Relaxed structures from a DFT study of the C54 TiSi2(001) / 7 atomic planes of N-terminated rock-salt TiN(111) / bcc Mo(110) junction

They can include metastable forms and reference structures, such as a clean host or a free molecule. Learned potentials proposed many of the starting structures, and made any amorphous part.

The stack (Mo98N72Si66Ti87), relaxed in r2SCAN under constraints:
323
Lattice="8.1175 0 0 -3.7439 17.0986 0 0 0 41" pbc="T T F"
Ti 2.052 1.221 6.5
Si 4.787 1.224 6.508
Si 7.434 1.219 6.508
Si 0.773 3.667 6.508
Si 3.42 3.661 6.508
Ti 6.156 3.664 6.5
Si -0.594 6.104 6.508
Ti 2.142 6.107 6.5
Si 4.877 6.109 6.508
Ti -1.872 8.549 6.5
Si 3.51 8.547 6.508
Si 0.863 8.552 6.508
Si -0.504 10.989 6.508
Ti 2.232 10.992 6.5
Si 4.967 10.995 6.508
Ti -1.782 13.435 6.5
Si 0.953 13.437 6.508
Si 3.6 13.432 6.508
Si -3.06 15.88 6.508
Si -0.414 15.875 6.508
Ti 2.322 15.877 6.5
Ti 0 0 8.638
Si 2.735 0.003 8.63
Si 1.368 2.44 8.63
Ti 4.104 2.443 8.638
Si 6.839 2.445 8.63
Ti 0.09 4.885 8.638
Si 2.825 4.888 8.63
Si 5.472 4.883 8.63
Si -1.188 7.331 8.63
Si 1.458 7.325 8.63
Ti 4.194 7.328 8.638
Ti 0.18 9.771 8.638
Si 2.915 9.773 8.63
Si 5.562 9.768 8.63
Si -1.099 12.216 8.63
Si 1.548 12.211 8.63
Ti 4.284 12.213 8.638
Si -2.465 14.653 8.63
Ti 0.27 14.656 8.638
Si 3.005 14.659 8.63
Si 1.638 17.096 8.63
Si 4.898 8.537 10.74
Ti 2.163 8.56 10.732
Si 3.538 10.985 10.712
Si 1.001 15.898 10.742
Si 3.657 15.899 10.739
Si 0.725 1.207 10.816
Ti 6.089 1.232 10.764
Si 3.34 1.284 10.802
Si -0.648 3.638 10.777
Si 4.833 3.682 10.8
Si 0.822 6.086 10.782
Si 3.451 6.139 10.802
Ti 6.201 6.107 10.82
Si -0.567 8.566 10.785
Ti -1.815 10.962 10.762
Si -0.442 13.402 10.785
Si 5.055 13.379 10.753
Ti 2.275 13.457 10.785
Ti -1.738 15.883 10.754
Ti 2.093 3.679 10.881
Si 0.874 10.967 10.856
Ti 4.167 9.788 12.821
Si 2.925 12.118 12.827
Ti 4.423 14.635 12.787
Si -0.908 14.735 12.81
Si 3.025 17.058 12.844
Ti 4.053 0.024 12.851
Si 5.444 2.442 12.94
Si 6.838 4.708 12.914
Ti 4.125 4.893 12.946
Ti 0.097 7.281 12.862
Si 2.835 7.356 12.854
Si 5.481 12.008 12.871
Si -2.479 17.047 12.93
Ti 0.003 2.406 12.976
Si 5.415 7.497 12.958
Si -1.232 9.67 12.96
Si 1.512 9.67 13.005
Ti 0.157 12.165 12.982
Si 1.757 14.811 12.962
Si 2.754 2.408 13.071
Si 1.41 4.949 13.135
Si -2.061 13.62 14.464
Si 5.629 5.889 14.716
Si 3.061 13.733 14.697
Si 0.383 15.701 14.741
Si 6.628 1.714 15.033
Si 0.54 3.459 15.129
Si 2.97 5.365 15.134
Ti 2.305 11.131 15.117
Ti 4.14 16.156 15.1
Ti 2.019 0.908 15.168
Ti 4.222 2.739 15.232
Si -0.054 6.377 15.156
Ti 0.153 9.209 15.18
Si 4.665 9.973 15.196
Si -0.382 11.995 15.425
N -1.602 13.28 16.149
N 6.668 0.316 16.214
N 0.214 4.898 16.204
N 3.646 1.19 16.343
N 5.979 2.933 16.284
N 2.541 6.634 16.299
N -0.999 10.575 16.317
N 4.132 11.37 16.254
N 3.457 14.499 16.256
N -2.36 16.399 16.262
N 0.876 2.208 16.375
N 3.133 4.025 16.351
N 5.429 5.849 16.448
N -0.385 7.646 16.394
N 4.802 8.748 16.424
N 1.757 9.599 16.351
N 1.081 12.399 16.381
N 0.548 15.343 16.377
Ti 4.204 7.132 17.44
Ti 2.911 12.77 17.352
Ti -2.903 14.777 17.444
Ti -0.69 16.677 17.443
Ti 0.231 0.539 17.544
Ti 5.354 1.37 17.533
Ti 1.381 7.97 17.5
Ti -1.607 8.961 17.528
Ti -2.386 11.775 17.473
Ti 0.056 13.763 17.532
Ti 2.278 15.712 17.466
Ti 2.525 2.428 17.617
Ti -0.471 3.295 17.608
Ti 4.875 4.24 17.567
Ti 1.967 5.16 17.644
Ti 3.434 9.89 17.554
Ti -1.04 6.175 17.66
Ti 0.654 10.834 17.664
N 4.65 13.109 18.629
N 5.294 10.246 18.746
N 2.391 11.232 18.735
N -0.579 12.155 18.712
N 1.745 14.071 18.663
N -1.192 15.014 18.67
N 4.022 15.982 18.664
N 1.087 16.907 18.725
N 1.936 0.79 18.759
N 7.121 1.73 18.771
N 4.251 2.674 18.789
N 1.303 3.625 18.817
N 6.551 4.563 18.811
N 3.663 5.516 18.79
N 0.751 6.437 18.792
N 5.928 7.404 18.782
N 3.036 8.308 18.769
N 0.098 9.258 18.782
Ti 6.593 0.118 19.93
Ti 4.099 11.53 19.934
Ti 1.187 12.469 19.929
Ti -1.739 13.394 19.917
Ti 3.45 14.353 19.858
Ti 0.515 15.334 19.912
Ti -2.384 16.245 19.915
Ti 3.669 1.06 19.962
Ti 0.758 2.03 19.981
Ti 5.945 2.974 20
Ti 3.05 3.917 20.029
Ti 0.144 4.864 20.017
Ti 5.346 5.8 19.989
Ti 2.446 6.772 19.996
Ti -0.439 7.722 20.011
Ti 4.763 8.663 19.951
Ti 1.829 9.587 19.967
Ti -1.091 10.593 19.982
N -0.014 13.742 21.147
N -2.945 14.686 21.143
N 0.182 0.42 21.204
N 5.389 1.362 21.224
N -1.633 8.978 21.231
N 3.567 9.932 21.206
N 0.652 10.887 21.198
N -2.294 11.833 21.164
N 2.916 12.791 21.157
N 2.267 15.628 21.152
N -0.662 16.58 21.185
N 2.487 2.316 21.253
N -0.416 3.268 21.266
N 4.801 4.222 21.275
N 1.902 5.171 21.276
N -1.011 6.125 21.278
N 4.203 7.079 21.261
N 1.3 8.023 21.261
Ti -0.568 12.169 22.348
Ti 4.665 13.111 22.323
Ti 1.717 14.037 22.332
Ti -1.199 14.99 22.341
Ti 1.909 0.721 22.414
Ti 7.114 1.668 22.431
Ti 0.119 9.302 22.408
Ti 5.316 10.271 22.381
Ti 2.382 11.223 22.371
Ti 3.985 15.93 22.374
Ti 1.073 16.865 22.389
Ti 4.229 2.62 22.457
Ti 1.33 3.574 22.483
Ti 6.564 4.529 22.482
Ti 3.667 5.48 22.488
Ti 0.761 6.437 22.477
Ti 5.96 7.395 22.476
Ti 3.045 8.359 22.45
N 6.483 0.036 23.624
N 3.579 0.981 23.637
N 1.86 9.665 23.634
N -1.066 10.601 23.62
N 4.106 11.543 23.596
N 1.159 12.472 23.594
N -1.782 13.409 23.593
N 3.396 14.33 23.587
N 0.466 15.26 23.599
N -2.461 16.196 23.607
N 0.675 1.928 23.654
N 5.907 2.89 23.68
N 3.026 3.851 23.694
N 0.154 4.825 23.715
N 5.384 5.792 23.72
N 2.512 6.775 23.709
N -0.384 7.746 23.693
N 4.805 8.711 23.662
Mo 0.03 0.327 24.891
Mo 5.236 1.288 24.89
Mo 2.336 2.255 24.886
Mo -0.546 3.238 24.888
Mo 4.685 4.224 24.899
Mo 1.838 5.221 24.901
Mo -1.037 6.204 24.894
Mo 4.238 7.176 24.923
Mo 1.369 8.134 24.931
Mo -1.554 9.065 24.925
Mo 3.615 10 24.904
Mo 0.665 10.934 24.912
Mo -2.29 11.855 24.894
Mo 2.878 12.766 24.886
Mo -0.076 13.685 24.884
Mo -3.039 14.618 24.881
Mo 2.145 15.543 24.888
Mo -0.791 16.483 24.886
Mo -0.782 11.339 27.15
Mo 4.345 12.202 27.146
Mo 1.355 13.067 27.148
Mo -1.635 13.931 27.149
Mo 6.332 0.227 27.212
Mo 3.309 1.075 27.219
Mo 0.271 1.926 27.219
Mo 5.332 2.781 27.221
Mo 2.257 3.639 27.225
Mo -0.839 4.5 27.238
Mo 6.19 7.059 27.24
Mo 3.148 7.908 27.219
Mo 0.118 8.761 27.194
Mo 5.219 9.617 27.171
Mo 2.215 10.478 27.156
Mo 3.487 14.786 27.163
Mo 0.487 15.637 27.178
Mo -2.518 16.482 27.197
Mo 4.197 5.359 27.259
Mo 1.12 6.212 27.258
Mo 4.717 0.632 29.447
Mo 1.683 1.489 29.449
Mo -1.305 9.21 29.441
Mo 3.789 10.06 29.431
Mo 0.769 10.911 29.422
Mo -2.249 11.763 29.417
Mo 2.854 12.614 29.415
Mo -0.159 13.465 29.416
Mo 4.945 14.316 29.421
Mo 1.93 15.168 29.429
Mo -1.09 16.021 29.436
Mo 4.003 16.875 29.442
Mo 6.765 2.347 29.452
Mo 3.729 3.205 29.455
Mo 0.692 4.065 29.457
Mo 5.77 4.928 29.464
Mo 2.726 5.791 29.465
Mo -0.318 6.652 29.467
Mo 4.758 7.51 29.462
Mo 1.724 8.362 29.454
Mo 6.19 0.22 31.675
Mo 3.162 1.075 31.675
Mo 0.133 1.929 31.675
Mo 5.223 2.784 31.675
Mo 2.194 3.639 31.675
Mo -0.834 4.494 31.675
Mo 4.255 5.349 31.675
Mo 1.227 6.204 31.675
Mo 6.316 7.059 31.675
Mo 3.288 7.914 31.675
Mo 0.259 8.769 31.675
Mo 5.349 9.624 31.675
Mo 2.32 10.479 31.675
Mo -0.708 11.334 31.675
Mo 4.381 12.189 31.675
Mo 1.353 13.044 31.675
Mo -1.676 13.899 31.675
Mo 3.414 14.753 31.675
Mo 0.385 15.608 31.675
Mo -2.643 16.463 31.675
Mo 4.676 0.647 33.915
Mo 1.648 1.502 33.915
Mo 6.737 2.357 33.915
Mo 3.708 3.212 33.915
Mo 0.68 4.067 33.915
Mo 5.769 4.922 33.915
Mo 2.741 5.777 33.915
Mo -0.287 6.632 33.915
Mo 4.802 7.487 33.915
Mo 1.773 8.341 33.915
Mo -1.255 9.196 33.915
Mo 3.834 10.051 33.915
Mo 0.806 10.906 33.915
Mo -2.222 11.761 33.915
Mo 2.867 12.616 33.915
Mo -0.161 13.471 33.915
Mo 4.928 14.326 33.915
Mo 1.899 15.181 33.915
Mo -1.129 16.036 33.915
Mo 3.96 16.891 33.915

The stack (Mo98N72Si68Ti88), relaxed in r2SCAN under constraints:
326
Lattice="8.1175 0 0 -3.7439 17.0986 0 0 0 41" pbc="T T F"
Ti 2.052 1.221 6.5
Si 4.787 1.224 6.508
Si 7.434 1.219 6.508
Si 0.773 3.667 6.508
Si 3.42 3.661 6.508
Ti 6.156 3.664 6.5
Si -0.594 6.104 6.508
Ti 2.142 6.107 6.5
Si 4.877 6.109 6.508
Ti -1.872 8.549 6.5
Si 3.51 8.547 6.508
Si 0.863 8.552 6.508
Si -0.504 10.989 6.508
Ti 2.232 10.992 6.5
Si 4.967 10.995 6.508
Ti -1.782 13.435 6.5
Si 0.953 13.437 6.508
Si 3.6 13.432 6.508
Si -3.06 15.88 6.508
Si -0.414 15.875 6.508
Ti 2.322 15.877 6.5
Ti 0 0 8.638
Si 2.735 0.003 8.63
Si 1.368 2.44 8.63
Ti 4.104 2.443 8.638
Si 6.839 2.445 8.63
Ti 0.09 4.885 8.638
Si 2.825 4.888 8.63
Si 5.472 4.883 8.63
Si -1.188 7.331 8.63
Si 1.458 7.325 8.63
Ti 4.194 7.328 8.638
Ti 0.18 9.771 8.638
Si 2.915 9.773 8.63
Si 5.562 9.768 8.63
Si -1.099 12.216 8.63
Si 1.548 12.211 8.63
Ti 4.284 12.213 8.638
Si -2.465 14.653 8.63
Ti 0.27 14.656 8.638
Si 3.005 14.659 8.63
Si 1.638 17.096 8.63
Si -0.626 3.614 10.75
Ti 6.216 6.093 10.685
Si 4.918 8.62 10.704
Ti -1.828 11.006 10.745
Si 3.661 15.839 10.711
Si 0.736 1.216 10.836
Ti 6.113 1.216 10.773
Si 3.335 1.283 10.827
Si 4.824 3.703 10.766
Si 0.834 6.094 10.769
Si 3.411 6.085 10.785
Ti 2.174 8.549 10.786
Si -0.569 8.559 10.768
Si 0.898 10.986 10.848
Si 3.545 10.958 10.767
Si -0.466 13.412 10.803
Ti 2.272 13.446 10.785
Si 5.057 13.386 10.763
Ti -1.738 15.904 10.787
Si 1.017 15.896 10.774
Ti 2.091 3.686 10.897
Si 5.122 7.168 12.584
Si -1.072 4.928 12.713
Si 5.329 2.467 12.807
Ti 4.418 14.633 12.831
Si 3.107 16.958 12.816
Ti 0.127 7.342 12.884
Si -1.1 9.918 12.873
Si 2.931 12.143 12.851
Si -0.92 14.748 12.855
Ti 4.098 0.05 12.952
Ti -0.031 2.503 13.014
Ti 4.168 4.847 13.016
Si 2.724 7.346 13.015
Ti 4.159 9.641 12.968
Si 1.486 9.749 13.011
Si 5.45 11.946 12.98
Ti 0.189 12.216 13.023
Si 1.747 14.762 12.954
Si -2.47 17.092 12.989
Si 2.686 2.43 13.121
Si 1.466 4.998 13.163
Si 6.14 8.225 14.258
Si -2.079 13.634 14.532
Si 6.419 3.544 14.667
Si 5.907 0.782 14.759
Si 3.066 13.754 14.776
Si 0.412 15.651 14.794
Si 5.586 5.885 14.895
Ti 1.944 0.976 15.249
Ti 4.163 2.71 15.243
Si 0.736 3.606 15.217
Si 2.995 5.369 15.187
Si -0.125 6.489 15.242
Ti 0.062 9.314 15.17
Ti 2.37 11.218 15.161
Ti 4.165 16.131 15.187
Si 3.123 8.458 15.389
Ti 5.255 10.284 15.392
Si -0.311 12.115 15.491
N 2.667 6.846 16.204
N -1.58 13.344 16.224
N 6.579 0.22 16.309
N 0.277 5.023 16.304
N 1.91 9.519 16.336
N 3.45 14.527 16.343
N 3.558 1.229 16.44
N 0.81 2.28 16.414
N 5.938 3.178 16.416
N -1.036 10.672 16.365
N 4.069 11.535 16.408
N -2.379 16.445 16.35
N 3.08 4.119 16.456
N -0.367 7.714 16.545
N 4.594 8.756 16.521
N 1.113 12.447 16.489
N 0.526 15.381 16.456
N 5.367 5.93 16.627
Ti 5.335 1.473 17.514
Ti 2.915 12.834 17.494
Ti -2.93 14.838 17.548
Ti -0.726 16.731 17.519
Ti 0.164 0.606 17.576
Ti -2.382 11.877 17.604
Ti 0.028 13.819 17.641
Ti 2.236 15.737 17.578
Ti 2.49 2.498 17.693
Ti -0.506 3.369 17.665
Ti 4.805 4.326 17.698
Ti 4.235 7.172 17.72
Ti 1.269 8.091 17.724
Ti -1.656 9.017 17.651
Ti 3.495 10.016 17.741
Ti 0.624 10.869 17.711
Ti 1.907 5.276 17.757
Ti -1.068 6.23 17.777
N 3.993 16.048 18.749
N 1.886 0.863 18.82
N 7.077 1.803 18.825
N -0.58 12.202 18.818
N 4.624 13.189 18.766
N 1.712 14.13 18.775
N -1.215 15.081 18.763
N 1.06 16.991 18.784
N 4.214 2.733 18.859
N 1.273 3.717 18.882
N 6.514 4.63 18.918
N 3.61 5.593 18.926
N 0.715 6.513 18.924
N 5.908 7.472 18.935
N 2.995 8.406 18.925
N 0.065 9.331 18.904
N 5.279 10.31 18.864
N 2.337 11.295 18.853
Ti 6.559 0.192 20
Ti 3.641 1.13 20.033
Ti 1.171 12.541 20.028
Ti -1.77 13.478 20.025
Ti 3.409 14.428 19.969
Ti 0.488 15.394 20.013
Ti -2.411 16.322 20
Ti 0.716 2.101 20.056
Ti 5.908 3.038 20.082
Ti 3.005 3.994 20.118
Ti 0.117 4.937 20.124
Ti 5.309 5.874 20.13
Ti 2.415 6.839 20.15
Ti -0.481 7.781 20.102
Ti 4.717 8.737 20.11
Ti 1.809 9.669 20.111
Ti -1.112 10.644 20.073
Ti 4.078 11.594 20.056
N -0.041 13.81 21.248
N -2.966 14.757 21.236
N 2.241 15.709 21.234
N 0.149 0.5 21.27
N 5.351 1.435 21.296
N 2.446 2.384 21.329
N -0.461 3.338 21.349
N 3.54 10.007 21.346
N 0.616 10.956 21.321
N -2.306 11.898 21.282
N 2.89 12.866 21.273
N -0.696 16.656 21.264
N 4.761 4.281 21.378
N 1.857 5.239 21.391
N -1.047 6.192 21.403
N 4.172 7.151 21.4
N 1.254 8.097 21.394
N -1.655 9.049 21.371
Ti 4.638 13.19 22.432
Ti 1.69 14.132 22.437
Ti -1.217 15.073 22.439
Ti 3.962 16.009 22.447
Ti 1.867 0.796 22.489
Ti 7.072 1.732 22.5
Ti 4.182 2.684 22.546
Ti 5.283 10.349 22.526
Ti 2.353 11.298 22.494
Ti -0.577 12.251 22.462
Ti 1.04 16.941 22.451
Ti 1.285 3.64 22.566
Ti 6.52 4.578 22.593
Ti 3.621 5.541 22.593
Ti 0.726 6.502 22.611
Ti 5.923 7.461 22.613
Ti 3.017 8.427 22.592
Ti 0.093 9.373 22.561
N 6.448 0.113 23.709
N 3.536 1.052 23.721
N 0.627 1.994 23.738
N -1.086 10.688 23.741
N 4.088 11.635 23.717
N 1.15 12.564 23.705
N -1.795 13.5 23.694
N 3.384 14.421 23.686
N 0.451 15.351 23.695
N -2.489 16.282 23.697
N 5.852 2.943 23.768
N 2.966 3.905 23.787
N 0.093 4.872 23.815
N 5.33 5.837 23.827
N 2.46 6.816 23.83
N -0.429 7.798 23.825
N 4.788 8.775 23.8
N 1.851 9.741 23.769
Mo -0.004 0.399 24.99
Mo 5.195 1.346 24.995
Mo 2.289 2.303 24.992
Mo -0.603 3.274 24.99
Mo 4.625 4.258 25
Mo 1.761 5.25 25.012
Mo -1.106 6.245 25.005
Mo 4.161 7.23 25.015
Mo 1.31 8.201 25.029
Mo -1.569 9.152 25.044
Mo 3.62 10.09 25.025
Mo 0.66 11.023 25.019
Mo -2.292 11.953 25.003
Mo 2.875 12.871 25.001
Mo -0.077 13.786 24.991
Mo -3.041 14.711 24.986
Mo 2.138 15.628 24.989
Mo -0.811 16.561 24.98
Mo 6.377 0.383 27.304
Mo 3.363 1.227 27.316
Mo 0.337 2.074 27.324
Mo 5.414 2.927 27.327
Mo 2.353 3.781 27.327
Mo -0.729 4.639 27.332
Mo 3.213 8.06 27.345
Mo 0.174 8.91 27.321
Mo 5.265 9.765 27.296
Mo 2.252 10.621 27.274
Mo -0.752 11.483 27.264
Mo 4.37 12.344 27.254
Mo 1.38 13.206 27.252
Mo -1.609 14.072 27.251
Mo 3.517 14.934 27.261
Mo 0.521 15.79 27.268
Mo -2.478 16.638 27.285
Mo 4.296 5.501 27.352
Mo 1.209 6.362 27.368
Mo 6.263 7.211 27.362
Mo 4.775 0.778 29.549
Mo 3.842 10.211 29.545
Mo 0.819 11.061 29.535
Mo -2.201 11.912 29.527
Mo 2.899 12.764 29.522
Mo -0.115 13.615 29.521
Mo -3.128 14.466 29.522
Mo 1.976 15.316 29.527
Mo -1.04 16.168 29.534
Mo 4.057 17.022 29.543
Mo 1.744 1.633 29.552
Mo 6.828 2.489 29.556
Mo 3.791 3.347 29.559
Mo 0.755 4.207 29.561
Mo 5.835 5.068 29.566
Mo 2.795 5.93 29.569
Mo -0.25 6.793 29.573
Mo 4.824 7.655 29.572
Mo 1.785 8.511 29.567
Mo -1.248 9.361 29.558
Mo 6.245 0.364 31.78
Mo 3.217 1.219 31.78
Mo 0.189 2.074 31.78
Mo 5.278 2.929 31.78
Mo 2.25 3.784 31.78
Mo -0.779 4.639 31.78
Mo 4.311 5.494 31.78
Mo 1.282 6.349 31.78
Mo 6.371 7.204 31.78
Mo 3.343 8.059 31.78
Mo 0.315 8.913 31.78
Mo 5.404 9.768 31.78
Mo 2.376 10.623 31.78
Mo -0.653 11.478 31.78
Mo 4.437 12.333 31.78
Mo 1.408 13.188 31.78
Mo -1.62 14.043 31.78
Mo 3.469 14.898 31.78
Mo 0.441 15.753 31.78
Mo -2.588 16.608 31.78
Mo 4.731 0.792 34.021
Mo 1.703 1.647 34.021
Mo 6.792 2.501 34.021
Mo 3.764 3.356 34.021
Mo 0.736 4.211 34.021
Mo 5.825 5.066 34.021
Mo 2.796 5.921 34.021
Mo -0.232 6.776 34.021
Mo 4.857 7.631 34.021
Mo 1.829 8.486 34.021
Mo -1.199 9.341 34.021
Mo 3.89 10.196 34.021
Mo 0.861 11.051 34.021
Mo -2.167 11.906 34.021
Mo 2.922 12.761 34.021
Mo -0.106 13.616 34.021
Mo -3.134 14.47 34.021
Mo 1.955 15.325 34.021
Mo -1.073 16.18 34.021
Mo 4.016 17.035 34.021
